Relaxed crystal structures

Ca3RhSb2 (Pnma), relaxed in r2SCAN+rVV10:
{"group": "Pnma", "cell": {"a": 12.288, "b": 4.351, "c": 12.183}, "sites": [["Ca", "4c", 0.0546, 0.25, 0.1238], ["Ca", "4c", 0.2296, 0.25, 0.7915], ["Ca", "4c", 0.3839, 0.25, 0.0458], ["Rh", "4c", 0.1263, 0.25, 0.3648], ["Sb", "4c", 0.3047, 0.25, 0.4889], ["Sb", "4c", 0.4901, 0.25, 0.8067]]}

Ca5Sb3 (P63/mcm), relaxed in r2SCAN+rVV10:
{"group": "P6_3/mcm", "cell": {"a": 9.012, "c": 6.936}, "sites": [["Ca", "4d", "1/3", "2/3", 0], ["Ca", "6g", 0.2521, 0, 0.25], ["Sb", "6g", 0.6115, 0, 0.25]]}

CaRhSb (Pnma), relaxed in r2SCAN+rVV10:
{"group": "Pnma", "cell": {"a": 7.38, "b": 4.551, "c": 7.661}, "sites": [["Ca", "4c", 0.0049, 0.25, 0.1935], ["Rh", "4c", 0.3544, 0.25, 0.9349], ["Sb", "4c", 0.2093, 0.25, 0.6078]]}

RhSb (Pnma), relaxed in r2SCAN+rVV10:
{"group": "Pnma", "cell": {"a": 5.985, "b": 3.875, "c": 6.37}, "sites": [["Rh", "4c", 0.0057, 0.25, 0.1952], ["Sb", "4c", 0.197, 0.25, 0.5909]]}

RhSb3 (Im-3), relaxed in r2SCAN+rVV10:
{"group": "Im-3", "cell": {"a": 9.286}, "sites": [["Rh", "8c", 0.25, 0.25, 0.25], ["Sb", "24g", 0, 0.1543, 0.3396]]}

RhSb2 (P21/c), relaxed in r2SCAN+rVV10:
{"group": "P2_1/c", "cell": {"a": 6.641, "b": 6.59, "c": 6.72, "beta": 116.35}, "sites": [["Rh", "4e", 0.2286, -0.0002, 0.2131], ["Sb", "4e", 0.1555, 0.138, 0.8248], ["Sb", "4e", 0.3488, 0.6361, 0.1273]]}

Rh2Sb (Pnma), relaxed in r2SCAN+rVV10:
{"group": "Pnma", "cell": {"a": 5.754, "b": 4.173, "c": 7.959}, "sites": [["Rh", "4c", 0.0394, 0.25, 0.2005], ["Rh", "4c", 0.1599, 0.25, 0.5691], ["Sb", "4c", 0.2151, 0.25, 0.8924]]}

CaRh6Sb4 (P-6m2), relaxed in r2SCAN+rVV10:
{"group": "P-6m2", "cell": {"a": 7.583, "c": 3.97}, "sites": [["Ca", "1a", 0, 0, 0], ["Rh", "3j", 0.5356, 0.4644, 0], ["Rh", "3k", 0.202, 0.798, 0.5], ["Sb", "1c", "1/3", "2/3", 0], ["Sb", "3k", 0.8113, 0.1887, 0.5]]}

Ca13Rh2 (P-1), relaxed in r2SCAN+rVV10:
{"group": "P-1", "cell": {"a": 6.811, "b": 8.823, "c": 10.425, "alpha": 64.99, "beta": 83.81, "gamma": 82.4}, "sites": [["Ca", "1a", 0, 0, 0], ["Ca", "2i", 0.0806, 0.8497, 0.6926], ["Ca", "2i", 0.1482, 0.6946, 0.3838], ["Ca", "2i", 0.2299, 0.542, 0.0756], ["Ca", "2i", 0.3056, 0.3805, 0.7686], ["Ca", "2i", 0.3812, 0.2286, 0.4648], ["Ca", "2i", 0.4624, 0.0736, 0.1554], ["Rh", "2i", 0.1938, 0.1145, 0.7306]]}

Ca2Rh (Fm-3m), relaxed in r2SCAN+rVV10:
{"group": "Fm-3m", "cell": {"a": 6.843}, "sites": [["Ca", "8c", 0.25, 0.25, 0.25], ["Rh", "4a", 0, 0, 0]]}

Ca5Rh (Pnma), relaxed in r2SCAN+rVV10:
{"group": "Pnma", "cell": {"a": 7.564, "b": 15.951, "c": 6.73}, "sites": [["Ca", "4c", 0.0905, 0.25, 0.1542], ["Ca", "8d", 0.0359, 0.6458, 0.3231], ["Ca", "8d", 0.1929, 0.5638, 0.8526], ["Rh", "4c", 0.2581, 0.25, 0.5343]]}
